Relaxed structures from a DFT study of H on O's site in HfZrO4 (P21)

They can include metastable forms and reference structures, such as a clean host or a free molecule. Learned potentials proposed many of the starting structures, and made any amorphous part.

A periodic cell (HHf16O63Zr16, charge +1), relaxed in r2SCAN:
96
Lattice="-0.0046 0 10.5321 10.0993 0 5.2652 -0.0023 10.1551 5.266" pbc="T T T"
H 2.169 0.733 1.933
Zr 1.139 2.619 2.493
O 2.891 3.227 3.333
O 0.201 1.273 3.839
O 5.267 1.273 3.893
O 0.175 6.356 3.863
O 0.196 3.821 4.057
O 2.834 0.744 4.492
O 7.927 0.723 4.58
O 2.839 5.832 4.561
Hf 3.875 2.545 5.1
Hf 1.174 0.001 5.433
Hf 1.17 5.093 5.438
Hf 6.241 0.011 5.457
O 2.199 3.288 5.959
O 7.248 3.272 5.958
O 2.219 8.42 5.99
O 4.849 1.272 6.471
O 10.015 1.277 6.462
O 4.852 6.347 6.457
O 4.864 3.81 6.666
O 2.17 0.714 7.172
O 7.229 0.728 7.185
O 2.159 5.804 7.181
O 7.2 5.781 7.178
Zr 1.178 2.551 7.723
Zr 6.23 2.557 7.735
Zr 1.181 7.629 7.74
Zr 6.243 7.608 7.721
Zr 3.865 0.008 8.072
Zr 8.922 0.005 8.066
Zr 3.865 5.087 8.06
Zr 8.902 5.104 8.065
Zr 3.956 10.141 8.115
O 2.881 3.249 8.619
O 7.942 3.252 8.609
O 7.94 8.317 8.603
O 2.891 8.353 8.61
O 0.172 1.262 9.096
O 5.222 1.278 9.146
O 0.179 6.349 9.127
O 5.223 6.361 9.127
O 0.188 3.804 9.333
O 5.239 3.818 9.329
O 0.196 8.893 9.331
O 5.244 8.905 9.328
O 7.9 0.741 9.836
O 2.84 5.825 9.83
O 7.888 5.822 9.833
O 2.83 0.743 9.882
Hf 8.913 2.542 10.362
Hf 3.862 2.551 10.372
Hf 3.871 7.614 10.369
Hf 8.908 7.611 10.365
Hf 6.213 0.008 10.7
Hf 1.163 5.078 10.689
Hf 6.209 5.084 10.699
O 7.24 3.276 11.232
O 2.201 8.359 11.229
O 7.242 8.358 11.232
O 2.178 3.253 11.252
O 9.901 1.272 11.712
O 4.842 6.352 11.733
O 9.9 6.36 11.732
O 4.795 1.262 11.772
O 4.858 3.814 11.929
O 9.911 3.817 11.928
O 4.865 8.895 11.942
O 9.924 8.902 11.928
O 7.181 0.716 12.456
O 2.142 5.77 12.451
O 7.197 5.78 12.453
Zr 6.225 2.563 13
Zr 1.18 7.613 12.989
Zr 6.228 7.621 13.006
Zr 8.895 0.005 13.305
Zr 3.856 5.087 13.329
Zr 8.909 5.086 13.33
O 7.935 3.241 13.884
O 2.872 8.337 13.889
O 7.942 8.329 13.869
O 5.22 6.351 14.393
O 5.227 3.812 14.596
O 0.178 8.883 14.584
O 5.236 8.891 14.605
O 7.89 5.825 15.094
Hf 8.927 2.53 15.627
Hf 3.872 7.621 15.634
Hf 8.921 7.621 15.624
Hf 1.128 10.121 15.888
Hf 6.216 5.076 15.957
O 7.251 8.372 16.493
O 9.898 6.353 16.989
O 9.889 3.826 17.199
O 4.876 8.881 17.205
O 9.919 8.89 17.194

A periodic cell (HHf16O63Zr16, charge -1), relaxed in r2SCAN:
96
Lattice="-0.0046 0 10.5321 10.0993 0 5.2652 -0.0023 10.1551 5.266" pbc="T T T"
H 2.339 1.122 1.816
Zr 1.171 2.652 2.476
O 2.881 3.3 3.359
O 0.212 1.317 3.866
O 5.214 1.283 3.875
O 0.183 6.377 3.864
O 0.194 3.851 4.066
O 2.809 0.746 4.502
O 7.912 0.746 4.571
O 2.865 5.814 4.559
Hf 3.89 2.536 5.076
Hf 1.16 0.013 5.428
Hf 6.207 0.01 5.411
Hf 1.196 5.104 5.464
O 2.191 8.293 5.882
O 2.202 3.269 5.963
O 7.261 3.282 5.964
O 4.843 1.268 6.46
O 10.012 1.303 6.493
O 4.861 6.345 6.464
O 4.879 3.803 6.681
O 2.154 0.703 7.185
O 7.236 0.72 7.161
O 2.175 5.77 7.189
O 7.207 5.805 7.187
Zr 6.244 2.534 7.737
Zr 1.183 2.555 7.735
Zr 1.19 7.748 7.71
Zr 6.203 7.651 7.732
Zr 3.691 10.075 8.012
Zr 3.866 0.009 8.063
Zr 8.98 0.023 8.05
Zr 3.86 5.085 8.075
Zr 8.908 5.12 8.07
O 2.893 3.216 8.617
O 7.947 3.26 8.603
O 2.982 8.16 8.591
O 7.943 8.324 8.593
O 0.174 1.292 9.124
O 5.222 1.267 9.113
O 5.261 6.338 9.137
O 0.195 6.383 9.142
O 0.197 3.832 9.333
O 5.228 8.91 9.298
O 5.239 3.796 9.358
O 0.148 8.91 9.355
O 7.907 0.763 9.816
O 7.904 5.794 9.838
O 2.853 0.701 9.895
O 2.881 5.776 9.861
Hf 3.859 2.53 10.399
Hf 8.926 2.559 10.36
Hf 3.894 7.603 10.361
Hf 8.913 7.622 10.35
Hf 6.229 0.009 10.69
Hf 1.164 5.122 10.689
Hf 6.224 5.063 10.71
O 2.191 3.335 11.238
O 7.252 3.272 11.239
O 7.187 8.324 11.186
O 2.195 8.362 11.199
O 4.886 1.263 11.705
O 9.899 1.284 11.725
O 4.859 6.34 11.739
O 9.914 6.365 11.736
O 9.764 8.875 11.837
O 9.921 3.821 11.937
O 4.857 8.899 11.925
O 4.865 3.796 11.959
O 7.216 0.701 12.455
O 2.147 5.807 12.459
O 7.218 5.787 12.457
Zr 6.219 2.515 13.02
Zr 1.183 7.645 12.997
Zr 6.245 7.637 12.984
Zr 8.927 0.019 13.331
Zr 3.868 5.101 13.328
Zr 8.939 5.114 13.329
O 2.914 8.318 13.842
O 7.943 3.25 13.881
O 7.94 8.328 13.862
O 5.245 6.354 14.392
O 5.237 3.824 14.608
O 0.205 8.914 14.585
O 5.258 8.897 14.575
O 7.903 5.819 15.1
Hf 8.936 2.542 15.617
Hf 3.898 7.61 15.608
Hf 8.911 7.623 15.629
Hf 6.227 5.076 15.975
Hf 1.175 10.092 16.031
O 7.24 8.364 16.494
O 9.894 6.379 17.01
O 9.899 3.847 17.194
O 4.845 8.879 17.156
O 9.917 8.904 17.201

A periodic cell (HHf16O63Zr16, charge -3), relaxed in r2SCAN:
96
Lattice="-0.0046 0 10.5321 10.0993 0 5.2652 -0.0023 10.1551 5.266" pbc="T T T"
Zr 1.159 2.627 2.461
O 2.904 3.252 3.313
O 0.178 1.319 3.822
O 5.277 1.307 3.911
O 0.181 6.386 3.894
O 0.2 3.861 4.086
O 2.802 0.752 4.454
O 7.91 0.706 4.589
O 2.897 5.737 4.58
Hf 3.873 2.512 5.049
Hf 1.178 0.02 5.389
Hf 6.185 0.01 5.397
Hf 1.197 5.14 5.49
O 1.921 7.843 5.787
O 2.194 3.255 5.929
O 7.255 3.269 5.959
O 10.09 1.269 6.441
O 4.837 1.273 6.473
O 4.836 6.336 6.508
O 4.879 3.808 6.689
O 2.168 0.706 7.122
O 7.243 0.731 7.165
O 7.195 5.775 7.209
O 2.111 5.658 7.269
Zr 1.216 2.541 7.736
Zr 6.243 2.548 7.727
Zr 1.168 7.663 7.727
Zr 6.226 7.632 7.779
Zr 3.593 10.002 7.852
Zr 8.969 0.018 8.027
Zr 3.853 0.033 8.09
Zr 3.867 5.101 8.097
Zr 8.91 5.121 8.098
O 3.003 8.073 8.548
O 2.912 3.284 8.594
O 7.949 3.26 8.605
O 7.964 8.302 8.614
O 0.017 1.394 8.956
O 5.212 1.279 9.115
O 5.273 6.331 9.182
O 0.176 6.369 9.193
O 0.146 8.911 9.349
O 5.266 8.872 9.327
O 0.192 3.842 9.369
O 5.251 3.806 9.36
O 2.696 0.929 9.702
O 7.891 0.762 9.812
O 2.884 5.779 9.901
O 7.905 5.797 9.857
Hf 3.837 2.546 10.371
Hf 8.932 2.562 10.368
Hf 3.905 7.618 10.367
Hf 8.957 7.658 10.371
Hf 6.229 0.009 10.702
Hf 1.16 5.129 10.721
Hf 6.228 5.07 10.74
O 7.262 3.282 11.241
O 2.196 3.37 11.247
O 7.205 8.318 11.219
O 2.199 8.358 11.196
O 9.916 1.266 11.65
O 4.871 1.274 11.675
O 9.825 6.326 11.791
O 4.846 6.359 11.767
O 4.848 8.907 11.934
O 9.78 8.867 11.877
O 4.871 3.811 11.966
O 9.92 3.797 11.962
H 2.345 1.112 12.25
O 7.214 0.719 12.455
O 2.132 5.823 12.501
O 7.177 5.77 12.502
Zr 6.197 2.512 13.031
Zr 1.167 7.68 13.033
Zr 6.228 7.65 13.005
Zr 8.932 0.012 13.315
Zr 3.861 5.111 13.353
Zr 8.919 5.086 13.359
O 7.905 3.266 13.901
O 7.936 8.332 13.88
O 2.896 8.364 13.894
O 5.223 6.394 14.435
O 5.219 3.844 14.614
O 0.214 8.947 14.571
O 5.265 8.925 14.57
O 7.882 5.834 15.126
Hf 8.951 2.492 15.609
Hf 8.916 7.63 15.641
Hf 3.856 7.66 15.687
Hf 6.202 5.079 15.986
Hf 1.43 9.945 16.196
O 7.276 8.377 16.523
O 9.877 6.381 17.049
O 9.886 3.836 17.212
O 4.94 8.82 17.178
O 9.929 8.903 17.188

A periodic cell (HHf16O63Zr16, charge -2, atomic moments summing to 0.7 μB), relaxed in r2SCAN:
96
Lattice="-0.0046 0 10.5321 10.0993 0 5.2652 -0.0023 10.1551 5.266" pbc="T T T"
Zr 1.177 2.635 2.486
O 2.898 3.295 3.341
O 0.185 1.328 3.872
O 5.224 1.292 3.883
O 0.192 6.381 3.87
O 0.199 3.855 4.078
O 2.782 0.801 4.528
O 7.911 0.744 4.572
O 2.886 5.787 4.564
Hf 3.884 2.538 5.073
Hf 1.161 0.024 5.423
Hf 6.195 0.013 5.39
Hf 1.201 5.113 5.472
O 2.144 8.157 5.855
O 2.205 3.284 5.962
O 7.266 3.278 5.961
O 4.844 1.274 6.462
O 10.016 1.297 6.492
O 4.861 6.339 6.469
O 4.888 3.804 6.686
O 2.148 0.708 7.177
O 7.236 0.714 7.157
O 2.161 5.746 7.213
O 7.21 5.803 7.193
Zr 6.254 2.532 7.732
Zr 1.183 2.555 7.742
Zr 1.178 7.731 7.71
Zr 6.193 7.668 7.729
Zr 8.988 0.02 8.043
Zr 3.594 10.094 7.952
Zr 3.866 0.022 8.058
Zr 3.864 5.085 8.079
Zr 8.912 5.125 8.074
O 2.899 3.229 8.61
O 7.951 3.264 8.602
O 2.963 8.169 8.596
O 7.957 8.32 8.59
O 0.152 1.328 9.1
O 5.235 1.273 9.107
O 5.261 6.338 9.135
O 0.189 6.386 9.155
O 0.2 3.846 9.34
O 5.257 8.894 9.281
O 5.242 3.799 9.361
O 0.141 8.914 9.361
O 2.856 0.731 9.821
O 7.901 0.762 9.813
O 7.911 5.795 9.842
O 2.883 5.783 9.866
Hf 3.9 7.621 10.348
Hf 8.935 7.64 10.341
Hf 3.857 2.529 10.389
Hf 8.926 2.561 10.364
Hf 6.222 0.011 10.691
Hf 1.171 5.129 10.703
Hf 6.229 5.067 10.712
O 7.255 3.279 11.238
O 2.198 3.351 11.234
O 7.198 8.325 11.185
O 2.198 8.371 11.202
O 4.894 1.281 11.69
O 9.898 1.288 11.721
O 4.861 6.351 11.735
O 9.897 6.356 11.743
O 9.765 8.866 11.839
O 9.922 3.82 11.944
O 4.857 8.906 11.9
O 4.873 3.804 11.961
H 2.327 1.159 12.287
O 7.218 0.695 12.456
O 2.149 5.817 12.47
O 7.21 5.784 12.465
Zr 6.214 2.506 13.024
Zr 1.182 7.669 13.01
Zr 6.248 7.65 12.97
Zr 8.946 0.024 13.346
Zr 3.873 5.106 13.325
Zr 8.934 5.113 13.335
O 2.933 8.314 13.838
O 7.942 3.252 13.881
O 7.945 8.317 13.862
O 5.253 6.363 14.394
O 5.27 8.906 14.549
O 5.239 3.833 14.608
O 0.232 8.932 14.589
O 7.905 5.817 15.109
Hf 8.954 2.534 15.616
Hf 3.911 7.609 15.602
Hf 8.912 7.627 15.635
Hf 6.231 5.074 15.98
Hf 1.294 10.068 16.164
O 7.238 8.363 16.492
O 9.896 6.385 17.021
O 4.839 8.864 17.116
O 9.902 3.845 17.199
O 9.914 8.908 17.2

A periodic cell (HHf16O63Zr16, atomic moments summing to 0.7 μB), relaxed in r2SCAN:
96
Lattice="-0.0046 0 10.5321 10.0993 0 5.2652 -0.0023 10.1551 5.266" pbc="T T T"
H 2.188 0.896 1.891
Zr 1.161 2.632 2.487
O 2.879 3.282 3.356
O 0.2 1.284 3.84
O 5.225 1.274 3.882
O 0.177 6.363 3.867
O 0.189 3.829 4.068
O 2.812 0.739 4.511
O 7.917 0.729 4.577
O 2.846 5.833 4.563
Hf 3.878 2.535 5.085
Hf 1.165 0.002 5.436
Hf 6.213 0.01 5.428
Hf 1.181 5.094 5.453
O 2.207 8.384 5.948
O 2.198 3.277 5.965
O 7.251 3.275 5.964
O 4.843 1.27 6.467
O 10.01 1.286 6.475
O 4.855 6.346 6.465
O 4.866 3.806 6.673
O 2.158 0.708 7.185
O 7.226 0.724 7.173
O 2.166 5.788 7.185
O 7.201 5.791 7.188
Zr 6.229 2.55 7.738
Zr 1.181 2.552 7.729
Zr 6.218 7.63 7.73
Zr 1.186 7.679 7.729
Zr 3.865 0.008 8.064
Zr 8.927 0.015 8.06
Zr 3.859 5.089 8.07
Zr 8.902 5.109 8.07
Zr 3.805 10.103 8.057
O 2.887 3.231 8.616
O 7.942 3.252 8.607
O 2.953 8.205 8.605
O 7.943 8.316 8.601
O 0.172 1.268 9.112
O 5.22 1.269 9.127
O 5.247 6.342 9.138
O 0.188 6.358 9.138
O 0.19 3.81 9.337
O 5.242 3.805 9.342
O 0.18 8.9 9.335
O 5.236 8.905 9.313
O 7.901 0.748 9.826
O 7.898 5.807 9.84
O 2.838 0.728 9.887
O 2.866 5.78 9.856
Hf 3.865 2.542 10.384
Hf 8.914 2.548 10.363
Hf 3.88 7.601 10.365
Hf 8.91 7.618 10.366
Hf 6.216 0.004 10.701
Hf 1.162 5.093 10.693
Hf 6.218 5.071 10.708
O 2.185 3.284 11.249
O 7.245 3.271 11.24
O 7.216 8.343 11.215
O 2.196 8.354 11.22
O 4.847 1.26 11.727
O 9.9 1.277 11.717
O 4.854 6.345 11.743
O 9.91 6.364 11.738
O 4.859 3.803 11.945
O 9.914 3.816 11.937
O 4.861 8.895 11.936
O 9.852 8.895 11.886
O 7.198 0.708 12.458
O 2.143 5.786 12.459
O 7.209 5.784 12.459
Zr 6.214 2.533 13.012
Zr 1.182 7.624 12.993
Zr 6.234 7.627 12.997
Zr 8.902 0.006 13.315
Zr 3.862 5.095 13.334
Zr 8.921 5.095 13.332
O 7.935 3.241 13.883
O 2.889 8.33 13.871
O 7.942 8.33 13.868
O 5.231 6.352 14.398
O 5.231 3.817 14.602
O 0.191 8.896 14.585
O 5.246 8.892 14.589
O 7.895 5.821 15.099
Hf 8.922 2.534 15.624
Hf 3.882 7.62 15.626
Hf 8.918 7.618 15.627
Hf 1.139 10.121 15.934
Hf 6.218 5.076 15.97
O 7.252 8.365 16.498
O 9.895 6.362 17.002
O 9.893 3.83 17.2
O 4.865 8.875 17.175
O 9.918 8.893 17.199

A periodic cell (HHf16O63Zr16, charge +1), relaxed in r2SCAN:
96
Lattice="-0.0046 0 10.5321 10.0993 0 5.2652 -0.0023 10.1551 5.266" pbc="T T T"
O 2.119 0.715 1.947
Zr 1.218 2.581 2.411
Zr 3.858 0.009 2.787
O 2.905 3.255 3.339
H 0.08 1.307 3.743
O 5.21 1.27 3.86
O 0.174 6.297 3.87
O 0.219 3.707 4.062
O 2.778 0.791 4.541
O 7.89 0.746 4.561
O 2.841 5.828 4.567
Hf 3.876 2.559 5.096
Hf 6.21 0.005 5.424
Hf 1.171 5.061 5.436
O 2.214 3.294 5.981
O 7.255 3.284 5.964
O 2.217 8.381 5.979
O 4.837 1.279 6.46
O 9.89 1.275 6.477
O 4.861 6.359 6.466
O 4.866 3.824 6.658
O 2.179 0.691 7.228
O 7.169 0.698 7.186
O 2.152 5.796 7.182
O 7.209 5.785 7.189
Zr 1.185 2.547 7.72
Zr 6.217 2.561 7.718
Zr 1.187 7.642 7.724
Zr 6.233 7.627 7.731
Zr 8.901 5.061 8.05
Zr 3.893 0.004 8.088
Zr 3.857 5.086 8.059
O 2.892 3.239 8.611
O 7.941 3.225 8.604
O 2.881 8.34 8.633
O 7.939 8.326 8.617
O 0.168 1.266 9.105
O 5.255 1.28 9.144
O 0.19 6.4 9.14
O 5.232 6.356 9.13
O 0.199 3.827 9.319
O 5.247 3.818 9.322
O 5.238 8.895 9.324
O 0.188 9.006 9.333
O 7.957 0.734 9.813
O 2.853 5.817 9.831
O 7.898 5.798 9.83
O 2.858 0.739 9.858
Hf 3.889 2.543 10.36
Hf 8.876 2.552 10.385
Hf 3.898 7.605 10.357
Hf 8.915 7.6 10.371
Hf 1.166 0 10.695
Hf 6.238 0.013 10.703
Hf 1.16 5.104 10.689
Hf 6.211 5.089 10.698
Hf 1.259 10.068 10.782
O 2.193 3.278 11.227
O 7.233 3.287 11.229
O 7.25 8.364 11.23
O 2.216 8.315 11.265
O 9.973 1.265 11.619
O 4.856 1.274 11.738
O 9.906 6.347 11.735
O 4.851 6.353 11.738
O 4.863 3.814 11.931
O 9.9 3.809 11.934
O 4.865 8.891 11.931
O 9.914 8.882 11.927
O 7.241 0.742 12.431
O 7.206 5.788 12.449
O 2.143 5.756 12.459
Zr 6.219 2.556 13.013
Zr 1.183 7.582 13.048
Zr 6.23 7.623 12.999
Zr 3.867 5.093 13.335
Zr 8.918 5.107 13.335
Zr 8.866 10.149 13.276
O 7.934 3.264 13.874
O 2.898 8.319 13.884
O 7.951 8.318 13.865
O 5.232 6.355 14.4
O 5.248 3.817 14.597
O 0.193 8.863 14.618
O 5.259 8.893 14.605
O 7.907 5.843 15.103
Hf 8.919 2.549 15.611
Hf 3.879 7.622 15.633
Hf 8.939 7.65 15.635
Hf 6.228 5.091 15.959
O 7.267 8.381 16.505
O 9.896 6.356 16.997
O 9.914 3.818 17.177
O 4.879 8.904 17.199
O 9.937 8.87 17.238
Zr 8.906 10.142 18.595

A periodic cell (HHf16O63Zr16, charge -1), relaxed in r2SCAN:
96
Lattice="-0.0046 0 10.5321 10.0993 0 5.2652 -0.0023 10.1551 5.266" pbc="T T T"
O 2.155 0.637 1.946
Zr 1.086 2.476 2.528
Zr 3.869 0.003 2.81
O 2.878 3.237 3.358
O 5.245 1.271 3.874
O 0.195 6.342 3.871
O 0.208 3.773 4.082
O 2.865 0.73 4.574
O 7.909 0.741 4.558
O 2.856 5.808 4.573
Hf 3.868 2.544 5.086
Hf 1.183 0.012 5.446
Hf 1.169 5.077 5.446
Hf 6.238 0.017 5.46
O 2.214 3.288 5.982
O 7.253 3.294 5.971
O 2.212 8.325 5.956
O 9.981 1.248 6.396
O 4.835 1.273 6.474
O 4.856 6.354 6.462
O 4.87 3.816 6.681
O 2.162 0.705 7.205
O 7.216 0.772 7.171
O 2.145 5.781 7.196
O 7.221 5.839 7.165
Zr 1.169 2.553 7.725
Zr 6.225 2.56 7.736
Zr 1.184 7.637 7.735
Zr 6.236 7.638 7.74
Zr 3.883 0.013 8.061
Zr 9.005 0.081 8.084
Zr 3.85 5.078 8.076
Zr 8.895 5.12 8.073
H 9.299 1.956 8.411
O 2.864 3.238 8.625
O 2.916 8.293 8.604
O 7.953 8.341 8.607
O 7.743 3.499 8.706
O 0.183 1.272 9.102
O 5.252 1.274 9.141
O 5.234 6.338 9.111
O 0.186 6.364 9.131
O 0.188 3.817 9.348
O 0.205 8.927 9.326
O 5.258 8.885 9.344
O 5.166 3.817 9.368
O 2.874 0.73 9.841
O 7.933 0.716 9.836
O 2.843 5.797 9.846
O 7.896 5.898 9.85
Hf 8.916 2.494 10.267
Hf 3.848 2.543 10.393
Hf 3.893 7.599 10.368
Hf 8.938 7.65 10.375
Hf 6.22 0.003 10.704
Hf 6.255 5.043 10.676
Hf 1.168 5.062 10.728
O 7.26 3.25 11.245
O 2.205 8.322 11.223
O 7.262 8.381 11.243
O 2.173 3.259 11.267
O 4.851 1.27 11.742
O 9.912 1.287 11.698
O 4.877 6.329 11.71
O 9.905 6.362 11.735
O 9.927 3.827 11.943
O 4.877 8.881 11.944
O 9.936 8.891 11.92
O 4.874 3.796 11.955
O 7.206 0.703 12.452
O 2.157 5.782 12.466
O 7.212 5.766 12.455
Zr 6.243 2.544 13.006
Zr 1.188 7.624 12.989
Zr 6.26 7.616 13
Zr 8.922 0.016 13.318
Zr 3.854 5.056 13.332
Zr 8.926 5.089 13.328
O 7.947 3.246 13.886
O 2.895 8.326 13.872
O 7.948 8.313 13.879
O 5.229 6.342 14.385
O 5.244 3.812 14.608
O 0.207 8.89 14.58
O 5.251 8.889 14.598
O 7.898 5.824 15.096
Hf 8.927 2.539 15.639
Hf 3.885 7.606 15.618
Hf 8.926 7.636 15.613
Hf 1.203 10.131 15.948
Hf 6.225 5.087 15.968
O 7.251 8.371 16.499
O 9.909 6.359 16.994
O 9.864 3.808 17.219
O 4.872 8.892 17.197
O 9.92 8.891 17.195

A periodic cell (HHf16O63Zr16, charge -3), relaxed in r2SCAN:
96
Lattice="-0.0046 0 10.5321 10.0993 0 5.2652 -0.0023 10.1551 5.266" pbc="T T T"
O 2.169 0.599 1.925
Zr 0.985 2.334 2.688
O 2.874 3.237 3.395
O 5.259 1.27 3.866
O 0.192 6.422 3.854
O 0.132 3.934 4.062
O 2.908 0.685 4.547
O 2.841 5.837 4.544
O 7.905 0.742 4.555
H 0.874 1.895 4.673
Hf 3.864 2.544 5.074
Hf 6.218 0.016 5.438
Hf 1.15 0.063 5.392
Hf 1.163 5.108 5.432
O 2.2 8.331 5.919
O 7.247 3.275 5.961
O 2.307 3.427 6.035
O 9.938 1.253 6.41
O 4.845 6.339 6.417
O 4.807 1.264 6.463
O 4.909 3.809 6.697
O 7.165 0.753 7.147
O 7.212 5.835 7.147
O 2.145 0.736 7.164
O 2.142 5.848 7.191
Zr 1.17 2.537 7.69
Zr 6.259 2.546 7.742
Zr 6.23 7.62 7.716
Zr 1.169 7.663 7.72
Zr 3.88 0.021 8.038
Zr 3.82 5.056 8.043
Zr 8.964 0.091 8.06
Zr 8.921 5.134 8.065
Zr 3.88 10.152 8.055
O 2.839 3.245 8.629
O 2.909 8.288 8.578
O 7.941 8.342 8.582
O 7.735 3.521 8.707
O 0.191 1.299 9.126
O 5.238 1.268 9.127
O 5.206 6.319 9.054
O 0.172 6.374 9.106
O 0.183 3.833 9.338
O 0.176 8.929 9.312
O 5.255 8.868 9.323
O 5.139 3.806 9.373
O 2.858 0.739 9.813
O 7.899 0.72 9.817
O 2.823 5.795 9.832
O 7.878 5.932 9.829
Hf 8.985 2.467 10.238
Hf 3.874 7.583 10.344
Hf 8.938 7.672 10.345
Hf 3.818 2.547 10.399
Hf 6.277 5.008 10.647
Hf 1.186 0.005 10.684
Hf 6.214 0 10.682
Hf 1.172 5.025 10.752
O 7.252 3.241 11.232
O 2.209 8.348 11.197
O 7.256 8.383 11.226
O 2.184 3.287 11.268
O 4.834 1.263 11.722
O 4.888 6.313 11.66
O 9.882 6.365 11.717
O 9.78 1.24 11.78
O 9.969 3.826 11.933
O 4.863 8.871 11.921
O 9.936 8.893 11.879
O 4.877 3.784 11.963
O 7.211 5.745 12.441
O 7.148 0.666 12.462
O 2.169 5.825 12.452
Zr 1.181 7.663 12.948
Zr 6.259 2.535 12.982
Zr 6.247 7.594 12.966
Zr 8.911 0.036 13.319
Zr 3.821 5.018 13.321
Zr 8.933 5.084 13.316
O 2.881 8.353 13.848
O 7.954 3.236 13.873
O 7.918 8.255 13.875
O 5.213 6.327 14.347
O 0.196 8.937 14.549
O 5.244 3.802 14.614
O 5.239 8.887 14.57
O 7.9 5.79 15.086
Hf 3.871 7.609 15.589
Hf 8.922 7.633 15.591
Hf 8.947 2.559 15.653
Hf 6.224 5.075 15.961
O 7.235 8.355 16.475
O 9.909 6.358 16.981
O 9.832 3.805 17.213
O 4.858 8.87 17.171
O 9.903 8.888 17.165

A periodic cell (HHf16O63Zr16, charge -3, atomic moments summing to 1.5 μB), relaxed in r2SCAN:
96
Lattice="-0.0046 0 10.5321 10.0993 0 5.2652 -0.0023 10.1551 5.266" pbc="T T T"
O 2.159 0.601 1.922
Zr 1.029 2.364 2.631
O 2.889 3.235 3.382
O 0.184 6.39 3.848
O 5.258 1.267 3.876
O 0.148 3.891 4.058
O 2.839 5.837 4.54
O 2.896 0.691 4.551
O 7.891 0.737 4.555
H 0.878 1.873 4.691
Hf 3.866 2.546 5.076
Hf 6.212 0.013 5.439
Hf 1.147 0.069 5.438
Hf 1.17 5.099 5.434
O 7.246 3.274 5.946
O 2.197 8.333 5.918
O 2.33 3.448 6.031
O 9.897 1.248 6.417
O 4.849 6.335 6.419
O 4.805 1.263 6.469
O 4.917 3.809 6.688
O 2.137 0.697 7.186
O 7.173 0.752 7.152
O 2.143 5.85 7.188
O 7.211 5.81 7.159
Zr 1.164 2.505 7.669
Zr 6.242 2.544 7.744
Zr 6.224 7.61 7.714
Zr 1.167 7.669 7.719
Zr 3.877 0.008 8.047
Zr 3.814 5.043 8.037
Zr 8.959 0.09 8.055
Zr 8.924 5.104 8.055
Zr 3.877 10.149 8.066
O 2.861 3.236 8.619
O 7.821 3.398 8.648
O 2.914 8.289 8.581
O 7.938 8.314 8.587
O 5.223 1.266 9.128
O 5.206 6.316 9.067
O 0.173 6.377 9.105
O 0.188 1.278 9.151
O 0.176 3.83 9.326
O 5.26 8.864 9.32
O 0.211 8.95 9.3
O 5.178 3.801 9.358
O 2.852 0.727 9.819
O 7.86 0.751 9.807
O 2.828 5.787 9.832
O 7.88 5.876 9.824
Hf 8.998 2.469 10.281
Hf 3.87 7.583 10.34
Hf 8.933 7.644 10.344
Hf 3.823 2.54 10.381
Hf 1.17 0.003 10.686
Hf 6.21 -0.001 10.687
Hf 1.171 5.022 10.735
Hf 6.253 5.024 10.668
O 7.255 3.25 11.223
O 2.211 8.335 11.208
O 7.253 8.367 11.222
O 2.179 3.269 11.254
O 4.823 1.259 11.728
O 4.877 6.32 11.678
O 9.884 6.355 11.716
O 9.739 1.214 11.805
O 4.87 3.787 11.947
O 9.951 3.818 11.914
O 4.868 8.872 11.922
O 9.92 8.885 11.878
O 2.163 5.802 12.449
O 7.21 5.755 12.445
O 7.136 0.658 12.469
Zr 6.252 2.525 12.975
Zr 1.184 7.641 12.953
Zr 6.25 7.6 12.976
Zr 8.905 0.017 13.336
Zr 3.831 5.026 13.323
Zr 8.936 5.077 13.313
O 2.887 8.332 13.849
O 7.949 3.234 13.861
O 7.933 8.274 13.876
O 5.218 6.329 14.353
O 5.246 3.803 14.604
O 0.194 8.909 14.555
O 5.242 8.881 14.574
O 7.902 5.802 15.085
Hf 8.941 2.553 15.636
Hf 3.87 7.606 15.598
Hf 8.933 7.639 15.591
Hf 6.23 5.07 15.956
O 7.243 8.351 16.476
O 9.905 6.344 16.976
O 9.843 3.794 17.197
O 4.853 8.864 17.173
O 9.904 8.873 17.169
